Relaxed structures: Mo(110) on LaScO3(100) (orthorhombic perovskite structure)

The metal film is strained to fit the substrate, and the learned potential PET-MAD placed it. DFT then relaxed the substrate's upper half and the film's two nearest planes, with the rest of the film rigid.

The substrate's slab alone (8 La, 24 O and 8 Sc atoms), relaxed in r2SCAN+rVV10:
40
Lattice="0 5.6646 0 -8.0714 0 0 0 0 29.8619" pbc="T T F"
O -7.952 0.891 5.5
O -4.155 0.891 5.501
O -6.054 3.338 6.114
La -2.018 0.109 6.211
Sc -7.97 2.668 6.434
Sc -4.138 2.668 6.433
O -2.018 2.457 6.499
La -6.055 5.635 6.536
O -3.653 4.466 7.526
O -0.382 4.466 7.526
O -7.659 1.718 8.153
O -4.447 1.719 8.154
La -2.019 2.933 8.971
O -6.054 5.099 9.076
Sc -8.049 5.636 9.234
Sc -4.059 5.636 9.233
O -2.018 0.529 9.326
La -6.054 2.774 9.602
O -3.618 3.99 10.446
O -0.418 3.99 10.446
O -7.654 1.158 10.974
O -4.453 1.158 10.974
La -2.019 5.606 11.819
O -6.054 3.361 12.096
Sc -4.013 2.803 12.186
Sc -0.024 2.803 12.186
O -2.019 2.267 12.344
La -6.053 0.102 12.449
O -0.414 4.549 13.267
O -3.626 4.551 13.266
O -7.69 1.632 13.892
O -4.419 1.633 13.892
La -2.018 2.802 14.883
O -6.054 5.29 14.921
Sc -3.935 5.5 14.986
Sc -0.102 5.5 14.986
La -6.054 2.941 15.206
O -2.018 0.505 15.306
O -3.917 3.723 15.918
O -0.119 3.723 15.918

The strained film alone (24 Mo atoms), relaxed in r2SCAN+rVV10:
24
Lattice="0 5.6646 0 -8.0714 0 0 0 0 29.8619" pbc="T T F"
Mo -1.618 0.135 18.157
Mo -6.999 1.079 18.157
Mo -4.309 2.023 18.157
Mo -1.618 2.967 18.157
Mo -6.999 3.911 18.157
Mo -4.309 4.856 18.157
Mo -5.653 0.135 20.166
Mo -2.962 1.08 20.166
Mo -0.272 2.024 20.166
Mo -5.653 2.968 20.166
Mo -2.962 3.912 20.166
Mo -0.272 4.856 20.166
Mo -1.616 0.136 22.326
Mo -6.997 1.081 22.326
Mo -4.307 2.025 22.326
Mo -1.616 2.969 22.326
Mo -6.997 3.913 22.326
Mo -4.307 4.857 22.326
Mo -5.652 0.136 24.549
Mo -2.962 1.08 24.549
Mo -0.271 2.025 24.549
Mo -5.652 2.969 24.549
Mo -2.962 3.913 24.549
Mo -0.271 4.857 24.549
